Relaxed point defects in TeSn2Zn7Mg2O16 (C2221)

Each is one defect in a periodic cell, named by the atoms that it adds and removes. Nearby atoms may have rearranged, and its site needn't be the most stable one. Unless it was free, the lattice is the bulk crystal's, which may come from another functional.

Li in place of one Zn atom (LiMg8O64Sn8Te4Zn27, charge +1), loosely relaxed in r2SCAN:
112
Lattice="-12.0888 0 0 -6.0444 -6.1423 8.5423 -6.0444 6.1423 8.5423" pbc="T T T"
O -10.566 -0.096 1.906
Mg -9.107 -1.511 2.13
Mg -2.99 -1.505 2.145
Li -12.088 -1.377 2.131
O -4.553 -0.167 2.071
O -7.542 -0.169 2.199
O -13.62 -0.091 2.364
Zn -10.595 1.516 3.117
Zn -4.521 1.538 3.134
O -9.088 -1.505 4.155
O -6.165 -1.5 4.193
O -14.897 -1.446 4.195
Zn -13.516 -3.053 4.263
Zn -7.692 -3.036 4.334
O -12.24 -1.381 4.301
Te -13.565 0.006 4.292
Sn -7.675 -0.013 4.258
O -14.955 1.373 4.334
O -12.245 1.411 4.298
O -9.051 1.48 4.326
O -6.166 1.464 4.292
Zn -13.719 3.102 4.353
Zn -10.591 -1.515 5.445
Zn -4.512 -1.534 5.379
O -13.623 0.118 6.221
Mg -15.168 -4.471 6.349
O -7.606 -3.116 6.327
O -7.56 0.158 6.306
Sn -6.042 1.624 6.337
O -7.561 2.972 6.311
Mg -9.009 -4.497 6.447
Zn -6.056 -4.334 6.392
O -13.589 -3.165 6.382
Mg -9.126 1.646 6.367
Zn -12.08 1.809 6.422
O -16.633 2.977 6.431
O -13.631 3.025 6.359
Sn -12.093 -4.518 6.477
O -10.574 -3.17 6.504
O -16.593 -3.118 6.454
O -16.608 0.164 6.453
Mg -15.055 1.67 6.464
O -10.529 3.027 6.488
O -10.554 0.117 6.643
Zn -13.57 -1.504 7.413
Zn -7.56 -1.531 7.402
Zn -13.624 4.609 7.434
Zn -7.545 4.626 7.371
O -5.954 1.447 8.39
O -15.27 -4.769 8.481
O -17.981 -4.731 8.515
O -11.971 -4.678 8.522
O -9.086 -4.661 8.488
Zn -16.507 -3.041 8.46
Sn -16.534 -0.003 8.518
O -9.195 1.406 8.526
O -15.239 1.579 8.545
Zn -16.705 3.087 8.55
Zn -10.443 3.108 8.481
O -17.982 4.759 8.512
Zn -10.441 -3.097 8.62
O -18.034 -1.486 8.604
O -15.138 -1.473 8.593
O -11.917 -1.385 8.573
O -9.211 -1.37 8.607
Te -10.585 0.011 8.568
O -11.914 1.421 8.56
O -11.972 4.643 8.62
O -15.328 4.699 8.619
Sn -10.463 6.13 8.555
O -9.048 4.639 8.661
Zn -7.503 1.383 9.588
Zn -13.615 -4.605 9.68
Zn -7.542 -4.624 9.695
Zn -13.614 1.523 9.668
O -10.55 -0.088 10.49
O -16.608 -2.988 10.591
O -10.539 -3.013 10.617
Mg -15.052 -1.644 10.627
O -16.64 -0.19 10.584
O -17.353 2.934 10.647
O -10.497 3.192 10.637
O -13.641 -3.014 10.74
Zn -12.09 -1.8 10.678
Sn -18.134 -1.674 10.678
Mg -9.128 -1.642 10.728
O -18.899 2.938 10.704
O -13.685 3.19 10.72
Sn -12.092 4.474 10.678
O -19.662 -2.986 10.766
O -19.626 -0.188 10.77
O -13.63 -0.089 10.868
Zn -10.565 1.524 11.689
Zn -16.674 1.378 11.769
Zn -13.739 -3.098 12.736
O -14.968 -1.372 12.749
O -18.234 -1.484 12.752
O -9.041 -1.472 12.762
O -12.262 -1.385 12.784
Sn -19.734 -0.002 12.836
Te -13.594 0.009 12.791
O -14.984 1.403 12.831
O -12.266 1.42 12.797
O -21.027 1.582 12.809
O -18.225 1.449 12.965
Zn -10.609 -1.505 13.942
Zn -16.619 -1.531 13.954
O -13.626 0.116 14.715
O -19.661 0.166 14.901
O -16.62 0.159 15.049
O -22.644 0.118 15.133
Te -22.705 0.008 17.063

Li in place of one Zn atom (LiMg8O64Sn8Te4Zn27, atomic moments summing to 0.9 μB), loosely relaxed in r2SCAN:
112
Lattice="-12.0888 0 0 -6.0444 -6.1423 8.5423 -6.0444 6.1423 8.5423" pbc="T T T"
O -10.535 -0.093 1.914
O -4.535 -0.177 2.052
O -7.549 -0.181 2.209
O -13.634 -0.093 2.346
Zn -10.585 1.5 3.107
Zn -4.516 1.514 3.138
O -9.038 -1.502 4.216
O -6.147 -1.486 4.199
O -14.947 -1.398 4.22
Zn -7.662 -3.046 4.332
O -12.261 -1.412 4.283
Te -13.57 -0.01 4.255
Sn -7.656 -0.006 4.266
O -14.951 1.383 4.325
O -12.242 1.399 4.273
O -9.039 1.486 4.327
O -6.149 1.477 4.329
Zn -13.709 3.088 4.334
Zn -10.607 -1.52 5.402
Zn -4.518 -1.524 5.392
O -13.609 0.116 6.198
O -13.598 -3.169 6.322
O -7.569 -3.131 6.336
O -7.555 0.164 6.326
O -13.623 3.02 6.341
O -7.568 2.972 6.333
Mg -15.169 -4.491 6.361
Sn -12.077 -4.505 6.41
Mg -8.995 -4.502 6.437
Zn -6.034 -4.376 6.407
Mg -15.048 1.649 6.441
Mg -9.133 1.641 6.366
Sn -6.05 1.636 6.393
Zn -12.093 1.764 6.395
O -10.559 -3.17 6.473
O -16.594 -3.12 6.462
O -16.626 0.172 6.479
O -16.619 2.972 6.483
O -10.559 3.011 6.468
O -10.571 0.103 6.614
Zn -13.584 -1.514 7.377
Zn -7.556 -1.533 7.402
Zn -13.61 4.616 7.411
Zn -7.521 4.621 7.404
O -15.267 -4.758 8.477
O -17.972 -4.744 8.529
O -11.982 -4.665 8.475
O -9.089 -4.657 8.477
Zn -16.508 -3.051 8.47
O -11.924 -1.406 8.548
Sn -16.53 -0.008 8.534
Te -10.592 -0.005 8.54
O -11.93 1.394 8.535
O -9.226 1.383 8.491
O -18.041 1.465 8.465
O -15.165 1.511 8.493
Zn -10.471 3.098 8.471
O -17.954 4.727 8.522
Te -16.647 6.13 8.548
Sn -10.474 6.137 8.539
Zn -10.461 -3.109 8.607
O -18.027 -1.492 8.604
O -15.133 -1.488 8.591
O -9.223 -1.392 8.587
Zn -16.588 3.061 8.624
O -9.091 4.642 8.59
O -15.269 4.743 8.586
O -11.982 4.654 8.604
Zn -13.614 -4.63 9.669
Zn -7.541 -4.642 9.696
Zn -13.599 1.521 9.686
Zn -7.554 1.525 9.686
O -10.564 -0.111 10.468
O -16.605 -2.981 10.6
O -10.546 -3.029 10.612
Mg -15.041 -1.653 10.635
O -16.623 -0.184 10.594
O -16.61 3.09 10.594
O -10.553 3.165 10.6
Mg -8.959 4.496 10.627
O -19.656 -2.982 10.748
O -13.626 -3.03 10.736
Zn -12.086 -1.796 10.676
Sn -18.132 -1.659 10.674
Mg -9.13 -1.653 10.714
O -13.616 3.165 10.748
Li -18.137 4.4 10.679
Mg -15.214 4.494 10.72
Sn -12.083 4.496 10.673
O -19.637 -0.183 10.751
O -19.641 3.1 10.751
O -13.608 -0.11 10.88
Zn -16.622 1.519 11.664
Zn -10.573 1.52 11.66
Zn -13.711 -3.108 12.743
O -18.234 -1.493 12.744
Zn -19.677 3.062 12.72
O -9.037 -1.491 12.758
O -14.949 -1.392 12.762
O -12.247 -1.405 12.803
Sn -19.73 -0.009 12.81
Te -13.58 -0.004 12.809
O -12.241 1.396 12.811
O -14.947 1.382 12.855
O -21.095 1.512 12.852
O -18.221 1.467 12.88
Zn -16.617 -1.532 13.947
Zn -10.587 -1.515 13.973
O -13.6 0.104 14.735
O -19.635 0.171 14.866
O -16.619 0.165 15.023
O -22.651 0.118 15.149

Li in place of one Zn atom (LiMg16O128Sn16Te8Zn55, charge -1), relaxed in r2SCAN:
224
Lattice="12.0888 0 8.5423 -12.0888 0 8.5423 0 -12.2846 8.5423" pbc="T T T"
O 1.524 -0.104 1.928
Zn 0.001 -1.797 2.136
O -1.52 -0.105 2.343
Zn -1.622 -3.101 4.201
O 3.051 -1.492 4.213
O -2.862 -1.387 4.225
O -0.104 -4.657 4.337
O -0.159 -1.398 4.261
Sn 4.438 -0.002 4.272
Zn -4.526 -1.505 5.422
Zn 1.501 -1.517 5.417
O -1.506 -5.966 6.326
O -1.52 -3.159 6.34
O 4.507 -3.123 6.347
Mg -3.087 -4.494 6.367
Sn -0.002 -4.493 6.406
Mg 3.091 -4.496 6.442
O 1.507 -5.965 6.482
O 1.523 -3.166 6.479
O -4.501 -3.12 6.462
Zn -1.516 -7.664 7.402
Zn -7.537 -1.507 7.409
Zn -1.519 -1.501 7.403
Zn 4.532 -1.526 7.41
O 0.162 -10.888 8.533
Zn 1.629 -9.181 8.472
Te -4.544 -6.139 8.538
Sn 1.613 -6.142 8.54
O -3.179 -4.75 8.489
O -5.883 -4.743 8.528
O 0.107 -4.659 8.476
O 2.997 -4.651 8.482
O 6.221 -4.741 8.533
Zn 7.666 -3.061 8.479
Zn -4.423 -3.018 8.464
O 0.162 -1.398 8.55
Te -10.585 0 8.542
Sn 7.654 -0.005 8.545
O 0.105 -7.621 8.604
O 2.994 -7.631 8.6
O -3.177 -7.529 8.589
Zn 1.624 -3.102 8.613
O -5.926 -1.476 8.612
O -3.061 -1.479 8.608
O 6.151 -1.484 8.613
O 9.038 -1.494 8.607
O -9.219 -1.389 8.589
O 2.867 -1.389 8.593
Zn -1.501 -10.768 9.688
Zn -7.545 -4.62 9.683
Zn -1.518 -4.616 9.674
Zn 4.562 -4.633 9.681
O -4.52 -6.243 10.465
O 7.576 -6.249 10.47
O 1.527 -0.104 10.472
O -4.499 -9.168 10.614
O 1.52 -9.117 10.603
Zn 6.067 -8.016 10.622
Mg 3.092 -7.787 10.639
O 1.507 -6.315 10.598
O -10.542 -3.023 10.614
O -4.522 -2.981 10.609
O 1.543 -3.021 10.617
O 7.569 -2.976 10.614
Mg -2.958 -1.642 10.641
Mg 9.134 -1.648 10.646
O -4.532 -0.182 10.618
O 7.553 -0.173 10.604
O 4.481 -9.178 10.743
O -1.52 -9.117 10.744
Zn -6.041 -7.937 10.679
Mg -3.087 -7.788 10.711
Sn 0.001 -7.786 10.674
O -7.562 -2.976 10.749
O -1.542 -3.021 10.74
O 4.527 -2.98 10.747
O 10.548 -3.027 10.738
Zn -0.001 -1.792 10.677
Mg -9.128 -1.646 10.713
Sn -6.039 -1.642 10.674
Mg 2.961 -1.647 10.717
Sn 6.047 -1.647 10.684
O -1.504 -6.313 10.751
O -7.553 -0.179 10.758
O 4.54 -0.176 10.76
O -7.569 -6.24 10.882
O 4.514 -6.245 10.883
O -1.514 -0.105 10.892
Zn -4.532 -10.757 11.697
Zn 1.509 -10.764 11.666
Zn -10.572 -4.619 11.678
Zn -4.542 -4.624 11.67
Zn 1.524 -4.62 11.68
Zn 7.551 -4.641 11.654
Zn -7.658 -9.246 12.749
Zn 4.431 -9.246 12.74
O -2.989 -7.624 12.741
O -0.098 -7.621 12.741
O 9.103 -7.633 12.75
Zn -1.621 -3.104 12.744
O -6.149 -1.487 12.749
Te -1.498 -12.28 12.816
O -0.155 -10.885 12.817
O 5.878 -7.55 12.802
O -8.91 -7.528 12.76
O -6.206 -7.534 12.794
O 3.178 -7.531 12.765
Te -7.543 -6.141 12.811
Sn -1.605 -6.143 12.813
Te 4.553 -6.148 12.804
Sn 10.479 -6.143 12.806
O -6.207 -4.74 12.821
O 5.888 -4.746 12.819
O 3.057 -1.488 12.755
O 5.943 -1.485 12.752
O -2.859 -1.393 12.769
O -0.155 -1.404 12.809
Te -1.493 -0.003 12.818
O -2.858 -10.893 12.858
O -6.154 -10.802 12.883
O 3.05 -10.798 12.879
O 5.935 -10.812 12.889
Zn -1.625 -9.178 12.884
O -8.91 -4.751 12.861
O 3.184 -4.754 12.863
O -2.991 -4.652 12.874
O -0.101 -4.66 12.878
O 9.097 -4.651 12.872
Zn -7.658 -3.04 12.885
Zn 4.428 -3.041 12.885
Zn -10.567 -7.665 13.947
Zn 1.517 -7.667 13.947
Zn 7.545 -7.668 13.938
Zn -4.526 -1.525 13.946
Zn -4.538 -7.668 13.961
Zn 1.51 -1.519 13.961
O -1.514 -12.173 14.739
O -7.572 -6.039 14.736
O 4.524 -6.04 14.736
O -7.547 -12.099 14.875
O 4.537 -12.114 14.876
Mg -9.124 -10.637 14.915
Mg 2.959 -10.639 14.915
O -7.572 -9.301 14.872
O 4.526 -9.311 14.881
O 10.547 -9.263 14.886
O -1.525 -9.25 14.876
O -1.504 -5.97 14.87
Mg -3.091 -4.503 14.918
Sn -0.001 -4.501 14.95
Zn 6.046 -4.345 14.943
O -1.52 -3.168 14.878
O 4.504 -3.114 14.891
O -4.535 -12.108 15.032
O 7.553 -12.113 15.03
Sn -6.023 -10.609 14.973
Mg -2.965 -10.601 15.013
Sn 6.046 -10.642 14.951
Mg 9.135 -10.641 14.984
Zn -0.001 -10.488 14.952
O -10.545 -9.262 15.011
O -4.512 -9.31 14.954
O 1.548 -9.263 15.012
O 7.567 -9.309 15.021
O 1.51 -5.968 15.025
Mg 3.093 -4.497 14.983
Zn -6.038 -4.357 14.961
O 1.522 -3.17 15.02
O -4.499 -3.118 15.01
O 1.528 -12.183 15.159
O -4.525 -6.039 15.151
O 7.571 -6.044 15.153
Zn -7.525 -7.662 15.947
Zn 4.544 -7.659 15.936
Zn -1.502 -1.523 15.944
Zn -1.559 -7.671 15.969
O -9.226 -10.896 17.037
O 2.87 -10.897 17.038
O -5.955 -10.814 17.019
O -3.027 -10.796 17.017
O 6.151 -10.805 17.02
O 9.04 -10.798 17.023
Zn 1.617 -9.182 17.016
O -3.18 -4.758 17.029
O 0.107 -4.66 17.018
O 2.993 -4.656 17.021
Te 1.5 -12.283 17.087
Sn -4.429 -12.227 17.103
O 0.169 -10.884 17.08
O 0.104 -7.626 17.15
O 2.996 -7.632 17.143
O -5.906 -7.524 17.102
O -3.179 -7.533 17.137
O 6.208 -7.541 17.093
Te -4.541 -6.179 17.083
Sn 1.604 -6.147 17.084
O 0.165 -1.401 17.094
Li -4.403 -9.25 17.17
Zn 7.667 -9.246 17.153
Zn 1.625 -3.103 17.152
Zn -7.534 -10.765 18.207
Zn -1.529 -10.761 18.22
Zn 4.53 -10.763 18.226
Zn -1.531 -4.627 18.211
O 1.527 -9.117 19.15
O 1.511 -6.316 19.143
O -4.493 -9.187 19.184
Mg -3.103 -7.833 19.226
Sn 0.002 -7.788 19.219
Mg 3.091 -7.788 19.183
O 4.505 -9.164 19.283
O -1.503 -9.128 19.307
O -1.498 -6.318 19.295
Zn -4.526 -10.753 20.219
Zn 1.504 -10.765 20.211
O -0.098 -7.62 21.291
Sn 4.446 -12.28 21.366
O -2.857 -10.905 21.417
O -0.152 -10.892 21.373
O 3.05 -10.796 21.416
Zn -1.625 -9.184 21.421
O -1.516 -12.188 23.29
Zn 0.003 -10.49 23.492
O 1.525 -12.183 23.699
